Relaxed crystal structures

InSnSbO6 (P42nm), relaxed in r2SCAN:
{"group": "P4_2nm", "cell": {"a": 4.776, "c": 9.599}, "sites": [["In", "2a", 0, 0, 0], ["Sn", "2a", 0, 0, 0.332], ["Sb", "2a", 0, 0, 0.6666], ["O", "4c", 0.3149, 0.3149, 0.0045], ["O", "4c", 0.305, 0.305, 0.322], ["O", "4c", 0.2953, 0.2953, 0.6721]]}

PtSn2O6 (P42/mnm), relaxed in r2SCAN:
{"group": "P4_2/mnm", "cell": {"a": 4.687, "c": 9.591}, "sites": [["Pt", "2a", 0, 0, 0], ["Sn", "4e", 0, 0, 0.3344], ["O", "4f", 0.3027, 0.3027, 0], ["O", "8j", 0.3108, 0.3108, 0.3357]]}

RhSnSbO6 (P42nm), relaxed in r2SCAN:
{"group": "P4_2nm", "cell": {"a": 4.673, "c": 9.451}, "sites": [["Rh", "2a", 0, 0, 0], ["Sn", "2a", 0, 0, 0.3331], ["Sb", "2a", 0, 0, 0.6657], ["O", "4c", 0.307, 0.307, 0.0037], ["O", "4c", 0.3109, 0.3109, 0.3299], ["O", "4c", 0.3028, 0.3028, 0.666]]}

PdSn2O6 (P42/mnm), relaxed in r2SCAN:
{"group": "P4_2/mnm", "cell": {"a": 4.683, "c": 9.533}, "sites": [["Pd", "2a", 0, 0, 0], ["Sn", "4e", 0, 0, 0.3341], ["O", "4f", 0.3016, 0.3016, 0], ["O", "8j", 0.3105, 0.3105, 0.3364]]}

RhSnSbO6 (Cmmm), relaxed in r2SCAN:
{"group": "Cmmm", "cell": {"a": 6.651, "b": 6.581, "c": 9.449}, "sites": [["Rh", "2a", 0, 0, 0], ["Rh", "2c", 0.5, 0, 0.5], ["Sn", "4k", 0, 0, 0.335], ["Sb", "4l", 0, 0.5, 0.1675], ["O", "4g", 0.309, 0, 0], ["O", "8o", 0.3111, 0, 0.3286], ["O", "4j", 0, 0.1956, 0.5], ["O", "8n", 0, 0.1975, 0.1645]]}

RhSnSbO6 (Pc), relaxed in r2SCAN:
{"group": "Pc", "cell": {"a": 6.96, "b": 5.672, "c": 10.53, "beta": 101.88}, "sites": [["Rh", "2a", 0.1667, 0.1459, 0.0833], ["Sb", "2a", 0.8311, 0.1567, 0.4196], ["Sn", "2a", 0.4925, 0.1565, 0.7446], ["Sn", "2a", -0.0044, 0.6557, 0.2477], ["Rh", "2a", 0.6607, 0.6612, 0.5807], ["Sb", "2a", 0.3298, 0.6453, 0.9162], ["O", "2a", 0.1992, 0.3887, 0.2317], ["O", "2a", 0.8531, 0.3954, 0.5586], ["O", "2a", 0.5184, 0.3862, 0.8948], ["O", "2a", 0.137, 0.3955, 0.937], ["O", "2a", 0.8079, 0.377, 0.2723], ["O", "2a", 0.4696, 0.3992, 0.5988], ["O", "2a", 0.1977, 0.8939, 0.2179], ["O", "2a", 0.8664, 0.9072, 0.5551], ["O", "2a", 0.534, 0.8748, 0.8839], ["O", "2a", 0.7928, 0.8886, 0.2895], ["O", "2a", 0.4597, 0.8989, 0.6077], ["O", "2a", 0.1293, 0.8863, 0.9474]]}
